Relaxed surfaces of FeCo3Ti2Ge2 (Pn-3m)

Miller indices refer to the conventional cell with roughly a = 5.8 Å. A slab's termination, or an adsorbate's site, needn't be the most stable one. Unless it was free, the lattice is the bulk crystal's, which may come from another functional.

A (110) slab (18 Co, 6 Fe, 12 Ge and 12 Ti atoms, net moment 13.5 μB), relaxed in r2SCAN with the first 16 atoms held:
48
Lattice="5.8013 0 0 0 8.2043 0 0 0 24.9746" pbc="T T F"
Ti 1.437 0 11.491
Ge 4.356 0 11.479
Co 0 2.051 11.471
Co 2.901 2.051 11.471
Ti 1.437 4.102 11.452
Ge 4.356 4.102 11.464
Co 0 6.153 11.471
Co 2.901 6.153 11.471
Fe 0 0 13.523
Co 2.901 0 13.523
Ge 1.445 2.044 13.523
Ti 4.365 2.032 13.523
Co 0 4.102 13.523
Fe 2.901 4.102 13.523
Ge 1.445 6.16 13.523
Ti 4.365 6.172 13.523
Ge 4.322 0 7.31
Ge 4.311 4.102 7.319
Ti 1.489 0 7.353
Co 5.733 2.034 7.444
Ti 1.453 4.102 7.36
Co 5.733 6.171 7.444
Co 2.979 2.042 7.531
Co 2.979 6.162 7.531
Co 0.028 0 9.396
Fe 2.872 0 9.434
Ge 1.448 2.056 9.397
Ti 4.365 2.067 9.423
Fe 0.045 4.102 9.385
Co 2.879 4.102 9.406
Ge 1.448 6.148 9.397
Ti 4.365 6.138 9.423
Ti 1.43 0 15.539
Ge 4.352 0 15.592
Co 2.924 2.063 15.565
Co 5.778 2.056 15.592
Ti 1.436 4.102 15.596
Ge 4.36 4.102 15.584
Co 2.924 6.141 15.565
Co 5.778 6.148 15.592
Co 2.891 4.102 17.5
Co 0.037 0 17.558
Fe 2.824 0 17.57
Ti 4.343 2.062 17.638
Ti 4.343 6.143 17.638
Ge 1.49 2.045 17.696
Fe 0.102 4.102 17.707
Ge 1.49 6.159 17.696

A (211) slab (30 Co, 10 Fe, 20 Ge and 20 Ti atoms, net moment 23.5 μB), relaxed in r2SCAN with the first 32 atoms held:
80
Lattice="8.2043 0 0 0 10.0481 0 0 0 25.3703" pbc="T T F"
Co 0 0 10.907
Fe 4.102 0 10.907
Ti 0 2.52 10.884
Ti 4.102 2.488 10.907
Co 0 5.024 10.907
Fe 4.102 5.024 10.907
Ge 0 7.533 10.915
Ge 4.102 7.545 10.907
Ge 2.058 0.834 12.087
Ge 6.146 0.834 12.087
Co 2.051 3.349 12.091
Co 6.153 3.349 12.091
Ti 2.032 5.869 12.102
Ti 6.172 5.869 12.102
Co 2.051 8.373 12.091
Co 6.153 8.373 12.091
Fe 0 1.675 13.275
Co 4.102 1.675 13.275
Ge 0 4.196 13.275
Ge 4.102 4.184 13.284
Fe 0 6.699 13.275
Co 4.102 6.699 13.275
Ti 0 9.187 13.275
Ti 4.102 9.219 13.253
Co 2.051 0 14.459
Co 6.153 0 14.459
Ti 2.07 2.52 14.47
Ti 6.134 2.52 14.47
Co 2.051 5.024 14.459
Co 6.153 5.024 14.459
Ge 2.044 7.533 14.455
Ge 6.16 7.533 14.455
Ti 2.049 2.439 7.423
Ti 6.155 2.439 7.423
Ge 2.044 7.439 7.406
Ge 6.16 7.439 7.406
Co 2.056 4.996 7.455
Co 6.148 4.996 7.455
Co 2.046 9.879 7.586
Co 6.159 9.879 7.586
Ge 0 0.827 8.425
Ge 4.102 0.812 8.456
Fe 0 3.315 8.465
Co 4.102 3.327 8.514
Ti 0 5.841 8.464
Ti 4.102 5.851 8.482
Co 4.102 8.341 8.467
Fe 0 8.368 8.495
Co 2.045 1.695 9.684
Co 6.159 1.695 9.684
Ge 2.049 4.184 9.732
Ge 6.156 4.184 9.732
Ti 2.074 9.203 9.748
Ti 6.131 9.203 9.748
Co 2.067 6.674 9.767
Co 6.138 6.674 9.767
Ge 0 0.837 15.647
Ge 4.102 0.827 15.628
Co 0 3.335 15.643
Ti 4.102 5.848 15.634
Ti 0 5.882 15.61
Co 0 8.4 15.587
Fe 4.102 8.384 15.579
Fe 4.102 3.316 15.707
Co 2.048 6.71 16.841
Co 6.156 6.71 16.841
Co 2.063 1.674 16.855
Co 6.142 1.674 16.855
Ge 2.042 4.198 16.926
Ge 6.162 4.198 16.926
Ti 2.044 9.22 16.879
Ti 6.16 9.22 16.879
Co 4.102 5.17 17.719
Ti 0 2.53 17.928
Ti 4.102 2.625 17.921
Fe 0 5.2 17.932
Ge 0 7.64 17.925
Ge 4.102 7.602 17.939
Co 4.102 10.045 17.892
Fe 0 0.063 18.064

A (111) slab (24 Co, 8 Fe, 16 Ge and 16 Ti atoms, net moment 15.9 μB), relaxed in r2SCAN with the first 24 atoms held:
64
Lattice="8.2043 0 0 4.1021 7.1051 0 0 0 27.2838" pbc="T T F"
Fe 4.102 2.368 11.56
Co 8.204 2.368 11.56
Co 6.153 5.921 11.56
Co 10.255 5.921 11.56
Ge 0 0 12.407
Ge 4.102 0.008 12.395
Ge 2.058 3.548 12.395
Ge 6.146 3.548 12.395
Co 2.051 1.184 13.235
Co 6.153 1.184 13.235
Co 4.102 4.737 13.235
Fe 8.204 4.737 13.235
Ti 4.102 2.368 14.049
Ti 8.204 2.346 14.08
Ti 6.134 5.932 14.08
Ti 10.275 5.932 14.08
Fe 0 0 14.91
Co 4.102 0 14.91
Co 2.051 3.553 14.91
Co 6.153 3.553 14.91
Ge 2.044 1.18 15.744
Ge 6.16 1.18 15.744
Ge 4.102 4.745 15.744
Ge 8.204 4.737 15.756
Ti 0 0 7.533
Ti 6.158 3.555 7.482
Ti 10.25 3.555 7.482
Ti 8.204 7.099 7.482
Co 2.05 1.184 8.349
Co 6.154 1.184 8.349
Co 4.102 4.738 8.349
Fe 8.204 4.737 8.287
Ge 8.204 2.371 8.933
Ge 6.156 5.92 8.933
Ge 10.253 5.92 8.933
Ge 4.102 2.368 8.958
Fe 0 0 9.874
Co 6.155 3.553 9.854
Co 10.254 3.553 9.854
Co 8.204 7.103 9.854
Ti 2.065 1.192 10.737
Ti 6.139 1.192 10.737
Ti 4.102 4.721 10.737
Ti 8.204 4.737 10.71
Fe 4.102 2.368 16.527
Co 8.204 2.373 16.594
Co 6.157 5.919 16.594
Co 10.252 5.919 16.594
Ti 0 0 17.394
Ti 4.102 0.006 17.423
Ti 2.057 3.549 17.423
Ti 6.148 3.549 17.423
Co 2.04 1.178 18.295
Co 6.165 1.178 18.295
Co 4.102 4.75 18.295
Fe 8.204 4.737 18.444
Ge 4.102 2.368 19.024
Ge 8.204 2.373 19.096
Ge 6.157 5.919 19.096
Ge 10.251 5.919 19.096
Co 4.102 0.044 19.725
Co 2.089 3.53 19.725
Co 6.115 3.53 19.725
Fe 0 0 19.786

A (221) slab (36 Co, 12 Fe, 24 Ge and 24 Ti atoms, net moment 24.5 μB), relaxed in r2SCAN with the first 40 atoms held:
96
Lattice="8.2043 0 0 4.1021 12.3064 0 0 0 26.7724" pbc="T T F"
Ge 2.044 4.097 11.202
Ge 6.16 4.097 11.202
Ti 4.102 10.249 11.181
Ti 8.204 10.236 11.218
Fe 4.102 5.47 11.687
Co 8.204 5.47 11.687
Co 6.153 11.623 11.687
Co 10.255 11.623 11.687
Ge 4.102 0.686 12.179
Ge 8.204 0.691 12.166
Ti 6.172 6.85 12.175
Ti 10.236 6.85 12.175
Co 2.051 2.051 12.654
Co 6.153 2.051 12.654
Co 4.102 8.204 12.654
Fe 8.204 8.204 12.654
Ti 8.204 3.412 13.115
Ge 6.16 9.567 13.136
Ge 10.248 9.567 13.136
Ti 4.102 3.399 13.151
Co 2.051 4.786 13.621
Co 6.153 4.786 13.621
Fe 4.102 10.939 13.621
Co 8.204 10.939 13.621
Ti 2.07 0.013 14.109
Ti 6.134 0.013 14.109
Ge 4.102 6.156 14.113
Ge 8.204 6.16 14.099
Fe 4.102 1.367 14.588
Co 8.204 1.367 14.588
Co 6.153 7.521 14.588
Co 10.255 7.521 14.588
Ti 8.204 8.882 15.049
Ge 2.058 2.73 15.07
Ge 6.146 2.73 15.07
Ti 4.102 8.869 15.085
Co 4.102 4.102 15.555
Fe 8.204 4.102 15.555
Co 6.153 10.255 15.555
Co 10.255 10.255 15.555
Ti 4.102 11.598 7.519
Co 4.102 6.914 7.926
Co 2.029 0.791 8.073
Co 6.175 0.791 8.073
Ge 4.102 2.115 8.314
Ge 8.204 2.1 8.287
Ti 6.199 8.218 8.391
Ti 10.21 8.218 8.391
Co 2.066 3.384 8.837
Co 6.139 3.384 8.837
Fe 4.102 9.583 8.803
Co 8.204 9.535 9.013
Ge 6.193 10.909 9.14
Ge 10.215 10.909 9.14
Ti 8.204 4.816 9.236
Ti 4.102 4.784 9.256
Co 2.072 6.145 9.75
Co 6.132 6.145 9.75
Co 4.102 12.277 9.746
Fe 8.204 12.297 9.656
Ge 8.204 7.457 10.173
Ti 2.035 1.386 10.268
Ti 6.169 1.386 10.268
Ge 4.102 7.506 10.263
Fe 8.204 2.791 10.711
Co 6.141 8.879 10.696
Co 10.267 8.879 10.696
Co 4.102 2.753 10.756
Ti 2.06 5.473 16.044
Ti 6.144 5.473 16.044
Ge 4.102 11.632 16.03
Ge 8.204 11.608 16.041
Co 2.036 0.645 16.494
Co 6.169 0.645 16.494
Co 8.204 6.821 16.539
Fe 4.102 6.877 16.592
Ti 4.102 2.044 16.933
Ge 6.19 8.2 17.063
Ge 10.219 8.2 17.063
Ti 8.204 2.064 17.166
Co 2.054 3.415 17.473
Co 6.15 3.415 17.473
Fe 8.204 9.516 17.476
Co 4.102 9.584 17.46
Ge 8.204 4.749 17.935
Ti 6.138 10.891 17.948
Ti 10.27 10.891 17.948
Ge 4.102 4.789 17.995
Co 2.05 6.075 18.292
Co 6.154 6.075 18.292
Co 4.102 0.006 18.39
Fe 0 0 18.622
Ge 2.078 1.309 18.849
Ge 6.126 1.309 18.849
Ti 4.102 7.601 18.789
Fe 4.102 2.641 19.255
